Relaxed structures: P41212 TeO2(101) on Pm-3m BaSnO3(100)

2 cells of TeO2(101) on 5 of BaSnO3(100), with [010] along [012]; the film is strained by +2.7% and −3.5% in the plane and +0.9% along its normal. The learned potential PET-MAD placed the film on the substrate, for up to three pairs of terminations. DFT then relaxed up to 6 Å on each side of the interface, with the rest of the substrate held and the rest of the film rigid, and the same atoms of each slab alone.

The interface (25 Ba, 155 O, 25 Sn and 40 Te atoms), relaxed in r2SCAN+rVV10:
245
Lattice="4.1233 8.2465 0 -8.2465 4.1233 0 0 0 53.76" pbc="T T F"
O -2.065 2.06 6.988
O -6.188 6.183 6.988
O -2.065 6.183 6.988
O 2.059 6.183 6.988
O -2.065 10.307 6.988
Ba -8.245 4.122 7.112
Ba -4.122 4.122 7.112
Ba 0.001 4.122 7.112
Ba -4.122 8.245 7.112
Ba 0.001 8.245 7.112
Sn -2.063 2.059 9.027
O 0 2.06 9.048
O -6.184 4.122 9.048
O -2.061 4.122 9.048
Sn -6.186 6.183 9.027
O -4.123 6.183 9.048
Sn -2.063 6.183 9.027
O 0 6.183 9.048
Sn 2.061 6.183 9.027
O -6.184 8.245 9.048
O -2.061 8.245 9.048
O 2.062 8.245 9.048
O -4.123 10.307 9.048
Sn -2.063 10.306 9.027
O 0 10.307 9.048
O -2.063 2.062 11.098
Ba -4.126 4.12 11.126
Ba -0.003 4.12 11.126
O -6.186 6.185 11.098
O -2.063 6.185 11.098
O 2.061 6.185 11.098
Ba -4.126 8.244 11.126
Ba -0.002 8.244 11.126
Ba 4.121 8.244 11.126
O -2.063 10.309 11.098
O -4.123 2.062 13.161
Sn -2.062 2.062 13.161
O 0 2.062 13.161
O -6.185 4.123 13.161
O -2.062 4.123 13.161
O 2.062 4.123 13.161
Sn -6.185 6.185 13.161
O -4.123 6.185 13.161
Sn -2.062 6.185 13.161
O 0 6.185 13.161
Sn 2.062 6.185 13.161
O -2.062 8.247 13.161
O 2.062 8.246 13.161
O -4.123 10.308 13.161
Sn -2.062 10.308 13.161
Ba 0 0 15.222
O -2.062 2.062 15.222
Ba -4.123 4.123 15.222
Ba 0 4.123 15.222
O -6.185 6.185 15.222
O -2.062 6.185 15.222
O 2.062 6.185 15.222
Ba -4.123 8.246 15.222
Ba 0 8.246 15.222
O -2.062 10.308 15.222
O -4.123 2.062 17.284
Sn -2.062 2.062 17.284
O 0 2.062 17.284
O -6.185 4.123 17.284
O -2.062 4.123 17.284
O 2.062 4.123 17.284
Sn -6.185 6.185 17.284
O -4.123 6.185 17.284
Sn -2.062 6.185 17.284
O 0 6.185 17.284
Sn 2.062 6.185 17.284
O -2.062 8.247 17.284
O 2.062 8.246 17.284
O -4.123 10.308 17.284
Sn -2.062 10.308 17.284
Ba 0 0 19.346
O -2.062 2.062 19.346
Ba -4.123 4.123 19.346
Ba 0 4.123 19.346
O -6.185 6.185 19.346
O -2.062 6.185 19.346
O 2.062 6.185 19.346
Ba -4.123 8.246 19.346
Ba 0 8.246 19.346
O -2.062 10.308 19.346
Sn -2.06 2.057 21.398
O -0.003 2.064 21.36
O -6.177 4.126 21.412
O -2.07 4.119 21.407
Sn -6.19 6.187 21.421
O -4.125 6.181 21.433
Sn -2.057 6.184 21.403
O 0.005 6.166 21.364
Sn 2.064 6.193 21.398
O -6.17 8.246 21.401
O -2.067 8.24 21.381
O 2.055 8.252 21.413
O -4.13 10.324 21.387
Sn -2.066 10.303 21.413
O 0.01 10.296 21.43
Ba 0.011 4.121 23.373
Ba -4.103 8.242 23.442
O -1.933 2.061 23.484
Ba -8.204 4.125 23.472
Ba -4.18 4.135 23.452
O -6.301 6.206 23.515
O -1.956 6.223 23.46
O 2.002 6.168 23.457
Ba -0.032 8.26 23.475
O -2.087 10.262 23.452
O -4.124 10.246 25.248
O -4.202 2.102 25.299
O -4.081 6.202 25.26
O -6.186 4.107 25.409
Sn -2.244 2.152 25.468
O -1.966 4.157 25.509
O 0.073 5.907 25.45
Sn -2.105 6.235 25.514
Sn 2.177 6.199 25.487
O 1.807 4.008 25.583
Sn -6.068 6.095 25.633
O -1.897 8.239 25.558
O 2.05 8.252 25.555
Sn -2.096 10.314 25.579
O -0.006 1.749 25.956
Te 0.226 4.635 27.071
Te -0.761 0.523 27.476
O -2.085 1.915 27.496
O 1.669 5.813 27.519
O -1.29 5.97 27.541
O -2.763 10.39 27.554
O -5.522 6.243 27.659
O -4.6 3.084 28.262
O -3.026 7.62 28.271
Te -1.178 7.889 28.483
Te -3.016 3.96 28.67
O 0.343 1.315 28.791
Te -4.77 7.054 29.145
O 2.029 8.167 29.168
Te -2.277 11.079 29.212
O 0.214 4.074 29.273
O -3.839 5.435 29.725
O -1.625 9.419 29.869
O -4.198 10.376 29.962
O -0.657 6.986 30.065
O -2.577 3.076 30.253
Te 2.273 6.733 30.316
Te 0.198 2.564 30.382
O -6.182 6.298 30.507
Te -1.603 5.926 31.644
O -4.979 3.157 31.703
O -2.922 7.286 31.732
Te 0.454 10.058 31.653
O 0.547 4.072 31.846
O 2.643 8.035 31.773
O -5.13 8.719 32.3
O -7.194 4.553 32.356
Te -3.313 9.119 32.64
Te -5.384 5.05 32.662
O -2.29 2.448 32.773
O -0.228 6.571 32.773
O -2.523 5.194 33.388
O -0.462 9.317 33.388
Te 1.42 4.244 33.486
Te 3.482 8.367 33.486
O -6.125 6.633 33.832
O -4.063 10.756 33.832
O -0.362 3.335 34.338
O -5.03 4.193 34.312
O 1.7 7.458 34.338
O -2.968 8.316 34.312
Te -2.22 3.671 34.494
Te -0.158 7.794 34.494
O -7.341 4.352 35.841
Te -3.972 7.098 35.75
O -5.279 8.475 35.841
Te -1.911 11.221 35.75
O -1.765 5.198 35.896
O 0.296 9.322 35.896
O -1.288 1.686 36.423
O 0.773 5.809 36.423
Te 0.547 2.096 36.755
Te 2.609 6.219 36.755
O -4.624 3.615 36.853
O -2.563 7.739 36.853
O -4.858 6.361 37.468
O -2.796 10.484 37.468
Te -0.914 5.411 37.565
Te 1.147 9.535 37.565
O -0.213 3.677 37.912
O 1.849 7.8 37.912
O -2.697 4.502 38.418
O -7.365 5.36 38.392
O -0.635 8.625 38.418
O -5.303 9.483 38.392
Te -4.554 4.838 38.574
Te -2.493 8.961 38.574
Te 1.94 4.142 39.83
Te 4.001 8.265 39.83
O -1.429 1.396 39.921
O 0.633 5.519 39.921
O -4.1 6.366 39.975
O -2.038 10.489 39.975
O -3.623 2.853 40.503
O -1.561 6.976 40.503
Te -1.788 3.263 40.834
Te 0.274 7.387 40.834
O -6.959 4.783 40.932
O -4.897 8.906 40.932
O 1.054 3.405 41.548
O 3.116 7.528 41.548
Te -3.249 6.579 41.645
Te -1.187 10.702 41.645
O -2.509 4.861 42.011
O -0.447 8.984 42.011
O -1.399 2.404 42.477
O -5.052 5.724 42.517
O 0.662 6.527 42.477
O -2.991 9.847 42.517
Te -6.896 6.014 42.667
Te -4.834 10.137 42.667
O -3.732 2.685 43.813
O -1.67 6.808 43.813
Te -0.476 5.38 43.869
Te 1.586 9.503 43.869
O 1.655 3.405 44.161
O 3.717 7.529 44.161
O -6.02 3.43 44.86
O -3.958 7.554 44.86
O -1.214 2.001 45.098
Te -4.37 4.356 45.069
O 0.848 6.124 45.098
Te -2.308 8.479 45.069
O -1.516 4.778 45.567
O 0.546 8.901 45.567
Te -5.816 7.556 45.899
Te -3.754 11.679 45.899
O -5.529 5.711 46.215
O -3.467 9.834 46.215
O -3.61 3.47 46.538
O -1.548 7.593 46.538
Te -1.4 3.208 46.626
Te 0.662 7.332 46.626
O 0.534 3.255 46.746
O 2.595 7.378 46.746

The strained slab of P41212 TeO2(101) alone (80 O and 40 Te atoms), relaxed in r2SCAN+rVV10:
120
Lattice="4.1233 8.2465 0 -8.2465 4.1233 0 0 0 33.6" pbc="T T F"
O -2.119 1.952 7.23
O -0.058 6.075 7.23
Te 1.091 4.535 7.358
O -5.587 7.028 7.425
Te 3.152 8.658 7.358
O -3.526 11.15 7.424
O -4.729 2.772 7.749
O -2.668 6.895 7.749
Te -3.069 3.602 8.075
Te -1.008 7.726 8.074
O 0.331 1.27 8.403
O 2.393 5.394 8.403
O 0.026 3.928 8.866
Te -4.436 6.973 8.89
O 2.088 8.05 8.866
Te -2.374 11.095 8.889
O -4.124 5.117 9.131
O -2.063 9.239 9.132
O -2.633 2.954 9.799
O -0.573 7.077 9.798
Te 0.238 2.451 10.114
O -6.16 6.422 10.144
Te 2.3 6.575 10.115
O -4.098 10.544 10.143
Te -1.598 5.919 11.293
Te 0.464 10.042 11.293
O -4.988 3.12 11.395
O -2.926 7.244 11.394
O 0.514 4.046 11.471
O 2.575 8.169 11.472
O -7.197 4.589 11.964
O -5.136 8.712 11.963
Te -5.372 5.016 12.292
Te -3.311 9.139 12.292
O -2.296 2.443 12.418
O -0.235 6.566 12.418
O -2.53 5.188 13.033
O -0.468 9.311 13.033
Te 1.414 4.239 13.13
Te 3.475 8.362 13.13
O -6.131 6.627 13.477
O -4.069 10.751 13.477
O -0.368 3.329 13.983
O -5.037 4.187 13.957
O 1.693 7.453 13.983
O -2.975 8.31 13.957
Te -2.226 3.666 14.138
Te -0.165 7.789 14.138
Te -3.979 7.093 15.395
Te -1.917 11.216 15.395
O -7.347 4.347 15.486
O -1.772 5.193 15.54
O -5.285 8.47 15.486
O 0.29 9.316 15.54
O -1.295 1.68 16.068
O 0.767 5.804 16.068
Te 0.54 2.091 16.399
Te 2.602 6.214 16.399
O -4.631 3.61 16.497
O -2.569 7.733 16.497
O -4.864 6.355 17.113
O -2.803 10.479 17.113
Te -0.921 5.406 17.21
Te 1.141 9.529 17.21
O -0.219 3.671 17.556
O 1.843 7.795 17.556
O -7.371 5.354 18.037
O -5.309 9.478 18.037
O -2.703 4.497 18.062
O -0.641 8.62 18.062
Te -4.561 4.833 18.218
Te -2.499 8.956 18.218
Te 1.933 4.137 19.474
Te 3.995 8.26 19.474
O -1.435 1.391 19.566
O 0.626 5.514 19.566
O -4.106 6.36 19.62
O -2.045 10.484 19.62
O -3.629 2.848 20.148
O -1.568 6.971 20.148
Te -1.794 3.258 20.479
Te 0.268 7.381 20.479
O -6.965 4.777 20.577
O -4.904 8.9 20.577
O 1.048 3.399 21.192
O 3.109 7.523 21.192
Te -3.255 6.573 21.29
Te -1.194 10.697 21.29
O -2.515 4.855 21.656
O -0.454 8.978 21.656
O -1.406 2.398 22.121
O 0.656 6.522 22.121
O -5.059 5.718 22.161
O -2.997 9.842 22.161
Te -6.902 6.008 22.311
Te -4.84 10.132 22.311
O -3.738 2.679 23.458
Te -0.482 5.374 23.514
O -1.676 6.803 23.458
Te 1.579 9.497 23.514
O 1.649 3.4 23.805
O 3.711 7.523 23.805
O -6.026 3.425 24.505
O -3.965 7.548 24.505
O -1.22 1.996 24.743
Te -4.376 4.351 24.714
O 0.841 6.119 24.743
Te -2.314 8.474 24.714
O -1.522 4.772 25.211
O 0.539 8.895 25.211
Te -5.822 7.55 25.544
Te -3.76 11.674 25.544
O -5.535 5.705 25.859
O -3.474 9.829 25.859
O -3.616 3.464 26.183
O -1.555 7.587 26.183
Te -1.406 3.203 26.271
Te 0.655 7.326 26.271
O 0.527 3.249 26.39
O 2.589 7.373 26.39

The interface (25 Ba, 155 O, 25 Sn and 40 Te atoms), relaxed in r2SCAN+rVV10:
245
Lattice="4.1233 8.2465 0 -8.2465 4.1233 0 0 0 53.76" pbc="T T F"
Sn -2.063 2.06 6.818
O -0.001 2.059 6.799
O -6.182 4.122 6.799
O -2.059 4.122 6.799
Sn -6.187 6.184 6.818
O -4.124 6.182 6.799
Sn -2.063 6.184 6.818
O -0.001 6.182 6.799
Sn 2.06 6.184 6.818
O -6.182 8.245 6.799
O -2.059 8.245 6.799
O 2.064 8.245 6.799
O -4.124 10.306 6.799
Sn -2.063 10.307 6.818
O -0.001 10.306 6.799
O -2.062 2.061 8.844
Ba -4.125 4.12 8.79
Ba -0.002 4.12 8.79
O -6.185 6.184 8.844
O -2.062 6.184 8.844
O 2.062 6.184 8.844
Ba -4.125 8.243 8.79
Ba -0.002 8.243 8.79
Ba 4.122 8.243 8.79
O -2.062 10.307 8.844
O -4.123 2.061 10.9
Sn -2.061 2.06 10.906
O 0.001 2.061 10.9
O -6.183 4.122 10.9
O -2.059 4.122 10.9
Sn -6.184 6.183 10.906
O -4.123 6.184 10.9
Sn -2.061 6.183 10.906
O 0.001 6.184 10.9
Sn 2.062 6.183 10.906
O -6.183 8.245 10.9
O -2.059 8.245 10.9
O 2.064 8.245 10.9
O -4.122 10.308 10.9
Sn -2.061 10.306 10.906
Ba 0 0 12.96
O -2.062 2.062 12.96
Ba -4.123 4.123 12.96
Ba 0 4.123 12.96
O -6.185 6.185 12.96
O -2.062 6.185 12.96
O 2.062 6.185 12.96
Ba -4.123 8.246 12.96
Ba 0 8.246 12.96
O -2.062 10.308 12.96
O -4.123 2.062 15.022
Sn -2.062 2.062 15.022
O 0 2.062 15.022
O -6.185 4.123 15.022
O -2.062 4.123 15.022
O 2.062 4.123 15.022
Sn -6.185 6.185 15.022
O -4.123 6.185 15.022
Sn -2.062 6.185 15.022
O 0 6.185 15.022
Sn 2.062 6.185 15.022
O -2.062 8.247 15.022
O 2.062 8.246 15.022
O -4.123 10.308 15.022
Sn -2.062 10.308 15.022
Ba 0 0 17.084
O -2.062 2.062 17.084
Ba -4.123 4.123 17.084
Ba 0 4.123 17.084
O -6.185 6.185 17.084
O -2.062 6.185 17.084
O 2.062 6.185 17.084
Ba -4.123 8.246 17.084
Ba 0 8.246 17.084
O -2.062 10.308 17.084
O -4.123 2.062 19.145
Sn -2.062 2.062 19.145
O 0 2.062 19.145
O -6.185 4.123 19.145
O -2.062 4.123 19.145
O 2.062 4.123 19.145
Sn -6.185 6.185 19.145
O -4.123 6.185 19.145
Sn -2.062 6.185 19.145
O 0 6.185 19.145
Sn 2.062 6.185 19.145
O -2.062 8.247 19.145
O 2.062 8.246 19.145
O -4.123 10.308 19.145
Sn -2.062 10.308 19.145
O -2.013 2.04 21.211
Ba -4.11 4.101 21.214
Ba -0.023 4.133 21.18
O -6.178 6.188 21.193
O -2.101 6.175 21.205
O 2.065 6.152 21.202
Ba 0.006 8.244 21.215
Ba 4.104 8.24 21.198
Ba -4.11 8.267 21.195
O -2.086 10.372 21.208
O -2.068 4.124 23.166
Sn -6.197 6.201 23.212
O 0.032 6.207 23.243
O -2.084 8.228 23.162
O -4.132 10.309 23.231
O -0.005 10.298 23.161
Sn -2.079 2.042 23.299
O 0.036 2.07 23.335
Sn -2.081 6.183 23.267
Sn 2.076 6.184 23.276
O -6.191 8.23 23.345
O 2.093 8.229 23.254
Sn -2.05 10.305 23.27
O -6.195 4.187 23.408
O -4.193 6.173 23.403
Ba -0.147 4.199 25.128
O -2.135 2.095 25.301
O -2.028 6.186 25.274
Ba -3.963 8.169 25.347
Ba -0.103 8.275 25.324
O -2.045 10.242 25.252
Ba -4.085 12.206 25.293
O 2.16 6.255 25.384
Ba -4.056 4.038 25.475
O -6.372 6.544 25.928
Te 0.976 2.049 27.617
Te 2.289 5.971 27.553
O -0.02 3.676 27.688
O -5.486 4.177 27.73
O 0.994 7.34 27.684
O -3.598 8.118 27.865
O -4.508 11.177 27.932
O -2.856 4.514 28.233
O -0.969 8.868 28.24
Te -1.227 5.292 28.745
Te 0.797 9.315 28.734
O -5.983 6.775 28.857
Te -4.715 4.386 29.384
Te -2.721 8.543 29.392
O -0.411 1.398 29.483
O 1.863 5.483 29.546
O -4.061 2.612 29.835
O -2.014 6.799 29.867
O -6.489 3.685 30.276
O -0.895 4.413 30.37
O 1.16 8.463 30.361
Te 4.039 8.149 30.492
O -4.35 7.804 30.61
Te -6.214 8.03 30.572
Te -1.897 3.194 31.83
O -3.221 4.518 31.945
Te 0.161 7.286 31.854
O -1.149 8.644 31.948
O 0.243 1.171 32.015
O 2.279 5.369 32.059
O -5.433 5.945 32.514
O -3.363 10.09 32.508
Te -3.612 6.395 32.85
Te -1.548 10.495 32.845
O -0.519 3.808 32.968
O 1.543 7.931 32.968
O -2.814 2.43 33.584
O -0.752 6.553 33.584
Te -7.117 5.604 33.681
Te -5.055 9.727 33.681
O -6.415 3.869 34.027
O -4.353 7.992 34.027
O -0.652 0.571 34.533
O 1.409 4.694 34.533
O -3.259 5.552 34.508
O -1.197 9.675 34.508
Te -0.449 5.03 34.689
Te 1.613 9.154 34.689
Te -4.263 4.334 35.945
Te -2.201 8.458 35.945
O -5.569 5.712 36.037
O -3.508 9.835 36.037
O -2.056 2.435 36.091
O 0.006 6.558 36.091
O 0.483 3.045 36.619
O 2.545 7.168 36.619
Te -5.928 7.579 36.95
Te -3.867 11.702 36.95
O -2.853 4.975 37.048
O -0.792 9.098 37.048
O -5.148 3.597 37.663
O -3.087 7.72 37.663
Te -1.205 2.648 37.761
Te 0.857 6.771 37.761
O -0.503 0.913 38.107
O 1.559 5.036 38.107
O -2.987 1.738 38.613
O -0.925 5.862 38.613
O -5.593 6.719 38.587
O -3.532 10.843 38.587
Te -2.783 6.198 38.769
Te -0.722 10.321 38.769
Te -6.597 5.502 40.025
Te -4.536 9.625 40.025
O 0.343 2.756 40.116
O 2.404 6.879 40.116
O -4.39 3.602 40.171
O -2.329 7.725 40.171
O -1.852 4.213 40.699
O 0.21 8.336 40.699
Te -0.016 4.623 41.029
Te 2.045 8.746 41.029
O -5.188 6.142 41.128
O -3.126 10.265 41.128
O -7.483 4.764 41.743
O -5.421 8.888 41.743
Te -3.539 3.815 41.84
Te -1.478 7.938 41.84
O -2.799 2.097 42.206
O -0.738 6.22 42.206
O -5.343 2.96 42.712
O 0.372 3.763 42.672
O -3.281 7.083 42.712
O 2.433 7.887 42.672
Te -5.124 7.373 42.862
Te -3.063 11.496 42.862
O -1.96 4.044 44.008
O 0.101 8.168 44.008
Te -0.766 2.616 44.064
Te 1.295 6.739 44.064
O -6.882 4.765 44.356
O -4.82 8.888 44.356
O -4.248 4.79 45.056
O -2.187 8.913 45.056
O 0.557 3.36 45.294
Te -2.598 5.716 45.264
O 2.619 7.484 45.294
Te -0.537 9.839 45.264
O -1.806 2.014 45.762
O 0.255 6.137 45.762
Te -6.106 4.792 46.094
Te -4.044 8.915 46.094
O -5.819 2.947 46.41
O -3.758 7.07 46.41
O -1.839 4.829 46.734
O 0.223 8.952 46.734
Te 0.371 4.568 46.821
Te 2.433 8.691 46.821
O 0.243 0.491 46.941
O 2.305 4.614 46.941
